Relaxed structures from a DFT study of a free-standing (110) film of 8 cation layers cut from tetragonal (P42/nmc) ZrO2; indexed on a 3.6 × 3.6 × 5.2 Å cell, with 2 × (O replaced by 2 F) on each face per 26 Å² cell

They can include metastable forms, forms that only their symmetry keeps from distorting, and reference structures, such as a clean host or a free molecule. Many lattices were held, and may come from another functional. Learned potentials proposed many of the starting structures, and made any amorphous part.

A film (8 F, 28 O and 16 Zr atoms), relaxed in r2SCAN+rVV10:
52
Lattice="5.0837 0 0 0 5.2038 0 0 0 34.3" pbc="T T F"
F 0.969 0.948 7.004
F 3.512 1.646 7.004
F 1.451 3.652 7.3
F 3.993 4.146 7.3
Zr 2.492 0.129 8.152
Zr 5.034 2.465 8.152
O 4.14 0.822 9.278
O 1.598 1.772 9.278
O 4.309 3.371 9.784
O 1.767 4.426 9.783
Zr 2.6 2.673 10.828
Zr 0.059 5.125 10.828
O 1.375 1.094 11.988
O 3.917 1.5 11.988
O 1.301 3.663 12.128
O 3.843 4.135 12.129
Zr 2.54 0.014 13.33
Zr 5.082 2.58 13.33
O 3.842 1.035 14.581
O 1.3 1.559 14.581
O 3.858 3.623 14.637
O 1.317 4.175 14.638
Zr 2.547 2.606 15.879
Zr 0.006 5.193 15.879
O 1.27 3.633 17.15
O 1.269 1.039 17.15
O 3.811 1.556 17.15
O 3.811 4.166 17.15
Zr 5.075 2.606 18.421
Zr 2.534 5.193 18.421
O 3.781 1.036 19.72
O 1.239 1.561 19.72
O 3.764 3.624 19.662
O 1.222 4.176 19.663
Zr 0 0.015 20.97
Zr 2.541 2.582 20.97
O 1.239 3.665 22.172
O 3.781 4.137 22.172
O 1.164 1.095 22.313
O 3.706 1.503 22.313
Zr 5.023 2.674 23.473
Zr 2.481 5.127 23.473
O 3.315 3.374 24.517
O 0.773 4.428 24.517
O 3.485 0.825 25.022
O 0.943 1.774 25.022
Zr 0.048 0.131 26.148
Zr 2.59 2.467 26.148
F 1.089 3.654 27
F 3.631 4.148 27.001
F 1.571 0.95 27.296
F 4.113 1.648 27.296

A film (8 F, 28 O and 16 Zr atoms), relaxed in r2SCAN+rVV10:
52
Lattice="5.0837 0 0 0 5.2038 0 0 0 34.5" pbc="T T F"
F 0.989 1.545 6.984
F 1.533 4.147 6.983
F 3.541 2.138 7.44
F 4.065 4.74 7.441
Zr 2.359 0.503 8.193
Zr 0.164 3.105 8.193
O 1.324 1.944 9.408
O 1.201 4.545 9.408
O 3.577 0.841 9.797
O 4.031 3.443 9.797
Zr 2.653 2.472 10.936
Zr 4.956 5.074 10.936
O 1.317 0.959 12.072
O 1.209 3.561 12.072
O 3.855 1.375 12.238
O 3.755 3.977 12.237
Zr 0.043 2.493 13.425
Zr 2.485 5.095 13.425
O 3.763 0.835 14.749
O 1.249 1.391 14.683
O 3.848 3.437 14.748
O 1.279 3.992 14.683
Zr 2.553 2.404 15.981
Zr 5.06 5.006 15.981
O 1.265 0.832 17.251
O 3.806 1.357 17.253
O 1.265 3.434 17.251
O 3.807 3.959 17.252
Zr 5.062 2.403 18.523
Zr 2.553 5.006 18.523
O 3.847 0.834 19.758
O 1.279 1.387 19.819
O 3.768 3.437 19.756
O 1.253 3.989 19.82
Zr 2.491 2.487 21.077
Zr 0.043 5.089 21.077
O 3.76 1.371 22.267
O 3.859 3.972 22.267
O 1.214 0.949 22.429
O 1.321 3.551 22.429
Zr 4.964 2.464 23.568
Zr 2.656 5.066 23.568
O 4.037 0.829 24.706
O 3.584 3.432 24.706
O 1.213 1.921 25.091
O 1.325 4.522 25.091
Zr 0.171 0.483 26.308
Zr 2.367 3.085 26.308
F 4.075 2.121 27.06
F 3.548 4.722 27.061
F 1.542 1.524 27.516
F 0.998 4.127 27.517

A film (8 F, 28 O and 16 Zr atoms), relaxed in r2SCAN+rVV10:
52
Lattice="5.0837 0 0 0 5.2038 0 0 0 34.8" pbc="T T F"
F 4.063 2.434 6.985
F 3.552 5.036 6.985
F 1.444 1.965 7.519
F 1.088 4.566 7.519
Zr 4.875 0.896 8.222
Zr 2.742 3.498 8.222
O 3.499 1.867 9.343
O 4.118 4.469 9.344
O 0.9 0.867 9.969
O 1.635 3.469 9.97
Zr 2.345 1.79 11.065
Zr 0.189 4.392 11.065
O 3.78 0.523 11.991
O 3.839 3.125 11.991
O 1.298 0.41 12.477
O 1.237 3.012 12.476
Zr 4.884 1.741 13.4
Zr 2.735 4.343 13.399
O 3.292 2.525 14.419
O 4.327 5.127 14.419
O 0.752 1.844 15.22
O 1.785 4.446 15.22
Zr 0.192 0.029 16.238
Zr 2.344 2.631 16.239
O 3.772 1.343 17.145
O 3.848 3.945 17.145
O 1.306 1.259 17.655
O 1.23 3.861 17.655
Zr 4.887 2.572 18.562
Zr 2.734 5.174 18.562
O 4.326 0.758 19.581
O 3.294 3.359 19.58
O 1.786 0.077 20.382
O 0.751 2.679 20.381
Zr 0.194 0.861 21.4
Zr 2.343 3.463 21.401
O 3.781 2.192 22.324
O 3.841 4.794 22.324
O 1.298 2.079 22.809
O 1.24 4.681 22.809
Zr 2.733 0.812 23.735
Zr 4.89 3.414 23.735
O 4.178 1.735 24.831
O 3.443 4.337 24.83
O 1.579 0.734 25.457
O 0.96 3.336 25.456
Zr 0.203 1.706 26.578
Zr 2.336 4.308 26.578
F 3.634 0.637 27.281
F 3.99 3.239 27.281
F 1.014 0.168 27.815
F 1.526 2.769 27.815
